Relaxed structures: Fm-3m NaF(100) on Fm-3m KBr(100)

10 cells of NaF(100) on 5 of KBr(100), with [021] along [01-3]; the film is strained by +1.8% and +1.8% in the plane and −0.4% along its normal. The learned potential PET-MAD placed the film on the substrate, for up to three pairs of terminations. DFT then relaxed up to 6 Å on each side of the interface, with the rest of the substrate held and the rest of the film rigid, and the same atoms of each slab alone.

The interface (30 Br, 80 F, 30 K and 80 Na atoms), relaxed in r2SCAN+rVV10:
220
Lattice="4.6282 9.2563 0 -9.2563 4.6282 0 0 0 50.4" pbc="T T F"
K -2.313 2.314 7.569
Br -4.628 4.626 7.553
Br 0 4.626 7.553
K -6.941 6.942 7.569
K -2.313 6.942 7.569
K 2.315 6.942 7.569
Br -4.628 9.254 7.553
Br 0 9.254 7.553
Br 4.628 9.254 7.553
K -2.313 11.57 7.569
Br -2.319 2.313 10.834
K -9.245 4.636 10.823
K -4.617 4.636 10.823
K 0.012 4.636 10.823
Br -6.947 6.941 10.834
Br -2.319 6.941 10.834
Br 2.31 6.941 10.834
K -4.617 9.264 10.823
K 0.012 9.264 10.823
Br -2.319 11.569 10.834
Br 0 0 14.104
K -2.314 2.314 14.104
Br -4.628 4.628 14.104
Br 0 4.628 14.104
K -6.942 6.942 14.104
K -2.314 6.942 14.104
K 2.314 6.942 14.104
Br -4.628 9.256 14.104
Br 0 9.256 14.104
K -2.314 11.57 14.104
K 0 0 17.377
Br -2.314 2.314 17.377
K -4.628 4.628 17.377
K 0 4.628 17.377
Br -6.942 6.942 17.377
Br -2.314 6.942 17.377
Br 2.314 6.942 17.377
K -4.628 9.256 17.377
K 0 9.256 17.377
Br -2.314 11.57 17.377
Br 0.001 4.635 20.635
K -2.313 11.577 20.598
K -2.32 2.299 20.664
Br -9.243 4.644 20.662
Br -4.617 4.622 20.661
K -6.921 6.942 20.665
K -2.334 6.955 20.663
K 2.321 6.97 20.664
Br -4.637 9.276 20.66
Br -0.013 9.253 20.66
K 0 4.64 23.84
Br -2.311 11.581 23.779
Br -2.304 2.276 23.925
Br -2.361 6.945 23.924
Br -6.892 6.963 23.927
Br 2.306 7.001 23.926
K -9.189 4.61 23.985
K -4.654 4.574 23.984
K -4.597 9.333 23.978
K -0.063 9.295 23.981
F -5.035 3.804 26.696
F -8.417 4.21 26.697
F -0.812 9.678 26.693
F -4.195 10.083 26.695
Na -2.302 11.572 26.702
Na -3.604 1.917 26.831
Na -6.53 5.638 26.835
Na 3.634 7.342 26.834
Na -2.7 8.247 26.83
F -4.615 6.941 26.914
F 2.33 9.259 26.913
Na -0.527 1.466 26.968
F 1.306 2.796 27.048
F -1.815 3.338 27.044
Na -3.148 5.17 26.965
F 1.847 5.92 27.043
F -1.275 6.459 27.04
Na 0.558 7.792 26.961
Na -6.079 8.713 26.965
Na 0.017 4.628 27.155
F -2.3 11.572 29.024
F -3.706 1.869 29.133
Na -5.081 3.72 29.098
F -6.481 5.536 29.135
F -2.746 8.35 29.132
Na -0.895 9.725 29.095
Na -4.146 10.167 29.098
F -5.521 12.019 29.134
Na -3.704 13.419 29.099
F -0.464 1.378 29.215
F -3.237 5.108 29.213
Na -4.614 6.943 29.182
F 0.493 7.881 29.211
F -5.99 8.779 29.213
Na 2.328 9.258 29.182
Na -1.851 3.252 29.261
F 0.015 4.63 29.328
Na 1.881 6.008 29.26
Na -1.363 6.497 29.258
Na -7.863 7.392 29.263
Na -3.702 1.851 31.447
F -5.085 3.698 31.424
F -8.309 4.158 31.424
Na -6.463 5.542 31.447
Na -2.763 8.347 31.446
F -0.917 9.731 31.423
F -4.141 10.191 31.424
Na -2.299 11.572 31.411
Na -5.525 12.037 31.447
Na -0.448 1.378 31.477
F -1.849 3.234 31.491
Na 0.014 4.63 31.522
Na -3.237 5.093 31.476
F 1.878 6.027 31.491
F -1.381 6.494 31.49
F -4.613 6.944 31.457
F -7.845 7.395 31.492
Na 0.477 7.882 31.475
Na -5.989 8.796 31.476
F 2.329 9.258 31.457
F -0.448 1.391 33.74
F -3.687 1.854 33.74
Na -1.836 3.242 33.74
Na -5.076 3.705 33.74
Na -8.316 4.168 33.74
F 0.015 4.631 33.74
F -3.224 5.093 33.74
F -6.464 5.556 33.74
Na 1.866 6.019 33.74
Na -1.373 6.482 33.74
Na -4.613 6.945 33.74
Na -7.853 7.407 33.74
F 0.478 7.87 33.74
F -2.762 8.333 33.74
F -6.001 8.796 33.74
Na 2.329 9.259 33.74
Na -0.91 9.722 33.74
Na -4.15 10.184 33.74
F -2.299 11.573 33.74
F -5.539 12.036 33.74
Na -0.448 1.391 36.004
Na -3.687 1.854 36.004
F -1.836 3.242 36.004
F -5.076 3.705 36.004
F -8.316 4.168 36.004
Na 0.015 4.631 36.004
Na -3.224 5.093 36.004
Na -6.464 5.556 36.004
F 1.866 6.019 36.004
F -1.373 6.482 36.004
F -4.613 6.945 36.004
F -7.853 7.407 36.004
Na 0.478 7.87 36.004
Na -2.762 8.333 36.004
Na -6.001 8.796 36.004
F 2.329 9.259 36.004
F -0.91 9.722 36.004
F -4.15 10.184 36.004
Na -2.299 11.573 36.004
Na -5.539 12.036 36.004
F -0.448 1.391 38.268
F -3.687 1.854 38.268
Na -1.836 3.242 38.268
Na -5.076 3.705 38.268
Na -8.316 4.168 38.268
F 0.015 4.631 38.268
F -3.224 5.093 38.268
F -6.464 5.556 38.268
Na 1.866 6.019 38.268
Na -1.373 6.482 38.268
Na -4.613 6.945 38.268
Na -7.853 7.407 38.268
F 0.478 7.87 38.268
F -2.762 8.333 38.268
F -6.001 8.796 38.268
Na 2.329 9.259 38.268
Na -0.91 9.722 38.268
Na -4.15 10.184 38.268
F -2.299 11.573 38.268
F -5.539 12.036 38.268
Na -0.442 1.394 40.548
Na -3.682 1.857 40.548
F -1.83 3.245 40.544
F -5.069 3.708 40.544
F -8.309 4.171 40.544
Na 0.021 4.634 40.548
Na -3.219 5.096 40.548
Na -6.458 5.559 40.548
F 1.873 6.022 40.544
F -1.367 6.485 40.544
F -4.606 6.948 40.544
F -7.846 7.411 40.544
Na 0.484 7.873 40.548
Na -2.756 8.336 40.548
Na -5.996 8.799 40.548
F 2.336 9.262 40.544
F -0.904 9.725 40.544
F -4.144 10.188 40.544
Na -2.293 11.576 40.548
Na -5.533 12.039 40.548
F -0.446 1.389 42.843
F -3.686 1.852 42.843
Na -1.836 3.24 42.81
Na -5.076 3.702 42.81
Na -8.316 4.165 42.81
F 0.016 4.628 42.843
F -3.223 5.091 42.843
F -6.463 5.554 42.843
Na 1.866 6.016 42.81
Na -1.373 6.479 42.81
Na -4.613 6.942 42.81
Na -7.853 7.405 42.81
F 0.479 7.868 42.843
F -2.76 8.331 42.843
F -6 8.794 42.843
Na 2.329 9.256 42.81
Na -0.911 9.719 42.81
Na -4.15 10.182 42.81
F -2.298 11.571 42.843
F -5.537 12.034 42.843

The strained slab of Fm-3m NaF(100) alone (80 F and 80 Na atoms), relaxed in r2SCAN+rVV10:
160
Lattice="4.6282 9.2563 0 -9.2563 4.6282 0 0 0 30.24" pbc="T T F"
F -1.834 3.237 7.142
F -5.074 3.703 7.142
F -8.313 4.165 7.143
F 1.869 6.021 7.142
F -1.374 6.482 7.143
F -4.61 6.944 7.142
F -7.848 7.406 7.142
F 2.331 9.257 7.142
F -0.908 9.72 7.143
F -4.147 10.184 7.143
Na -0.449 1.389 7.174
Na -3.688 1.852 7.174
Na 0.015 4.628 7.178
Na -3.224 5.094 7.175
Na -6.462 5.553 7.174
Na 0.482 7.869 7.175
Na -2.761 8.332 7.174
Na -6 8.793 7.174
Na -2.298 11.571 7.178
Na -5.537 12.034 7.173
F -0.444 1.392 9.442
F -3.686 1.853 9.443
Na -1.836 3.241 9.44
Na -5.076 3.703 9.437
Na -8.313 4.167 9.438
F 0.017 4.632 9.44
F -3.223 5.093 9.442
F -6.46 5.557 9.444
Na 1.868 6.02 9.44
Na -1.373 6.484 9.44
Na -4.612 6.945 9.44
Na -7.851 7.407 9.439
F 0.478 7.871 9.443
F -2.762 8.335 9.444
F -6 8.799 9.443
Na 2.329 9.259 9.439
Na -0.912 9.723 9.438
Na -4.148 10.187 9.438
F -2.297 11.574 9.445
F -5.536 12.038 9.444
Na -0.447 1.393 11.72
Na -3.688 1.856 11.719
F -1.834 3.246 11.719
F -5.073 3.708 11.718
F -8.313 4.173 11.719
Na 0.016 4.632 11.721
Na -3.225 5.096 11.72
Na -6.463 5.557 11.719
F 1.868 6.023 11.719
F -1.371 6.485 11.719
F -4.61 6.948 11.719
F -7.85 7.412 11.719
Na 0.478 7.874 11.72
Na -2.761 8.336 11.719
Na -6 8.8 11.72
F 2.331 9.263 11.719
F -0.908 9.724 11.718
F -4.148 10.188 11.719
Na -2.298 11.576 11.72
Na -5.537 12.04 11.719
F -0.445 1.395 13.995
F -3.685 1.858 13.995
Na -1.834 3.247 13.995
Na -5.074 3.709 13.995
Na -8.313 4.172 13.995
F 0.017 4.635 13.995
F -3.222 5.098 13.995
F -6.462 5.561 13.995
Na 1.869 6.024 13.995
Na -1.371 6.486 13.995
Na -4.611 6.949 13.995
Na -7.851 7.412 13.995
F 0.48 7.875 13.995
F -2.76 8.338 13.995
F -5.999 8.8 13.995
Na 2.332 9.263 13.995
Na -0.908 9.726 13.995
Na -4.148 10.189 13.995
F -2.297 11.577 13.995
F -5.536 12.04 13.995
Na -0.445 1.395 16.259
Na -3.685 1.858 16.259
F -1.834 3.247 16.259
F -5.074 3.709 16.259
F -8.313 4.172 16.259
Na 0.017 4.635 16.259
Na -3.222 5.098 16.259
Na -6.462 5.561 16.259
F 1.869 6.024 16.259
F -1.371 6.486 16.259
F -4.611 6.949 16.259
F -7.851 7.412 16.259
Na 0.48 7.875 16.259
Na -2.76 8.338 16.259
Na -5.999 8.8 16.259
F 2.332 9.263 16.259
F -0.908 9.726 16.259
F -4.148 10.189 16.259
Na -2.297 11.577 16.259
Na -5.536 12.04 16.259
F -0.445 1.395 18.523
F -3.685 1.858 18.523
Na -1.834 3.247 18.523
Na -5.074 3.709 18.523
Na -8.313 4.172 18.523
F 0.017 4.635 18.523
F -3.222 5.098 18.523
F -6.462 5.561 18.523
Na 1.869 6.024 18.523
Na -1.371 6.486 18.523
Na -4.611 6.949 18.523
Na -7.851 7.412 18.523
F 0.48 7.875 18.523
F -2.76 8.338 18.523
F -5.999 8.8 18.523
Na 2.332 9.263 18.523
Na -0.908 9.726 18.523
Na -4.148 10.189 18.523
F -2.297 11.577 18.523
F -5.536 12.04 18.523
Na -0.44 1.399 20.804
Na -3.679 1.861 20.804
F -1.827 3.25 20.799
F -5.067 3.713 20.799
F -8.307 4.175 20.799
Na 0.023 4.638 20.804
Na -3.216 5.101 20.804
Na -6.456 5.564 20.804
F 1.875 6.027 20.799
F -1.365 6.49 20.799
F -4.604 6.952 20.799
F -7.844 7.415 20.799
Na 0.486 7.878 20.804
Na -2.754 8.341 20.804
Na -5.993 8.804 20.804
F 2.338 9.266 20.799
F -0.902 9.729 20.799
F -4.141 10.192 20.799
Na -2.291 11.581 20.804
Na -5.53 12.043 20.804
F -0.444 1.393 23.098
F -3.684 1.856 23.098
Na -1.834 3.244 23.066
Na -5.074 3.707 23.066
Na -8.313 4.17 23.066
F 0.019 4.633 23.098
F -3.221 5.096 23.098
F -6.461 5.559 23.098
Na 1.869 6.021 23.066
Na -1.371 6.484 23.066
Na -4.611 6.947 23.066
Na -7.851 7.409 23.066
F 0.481 7.873 23.098
F -2.758 8.335 23.098
F -5.998 8.798 23.098
Na 2.331 9.261 23.066
Na -0.908 9.723 23.066
Na -4.148 10.186 23.066
F -2.296 11.575 23.098
F -5.535 12.038 23.098
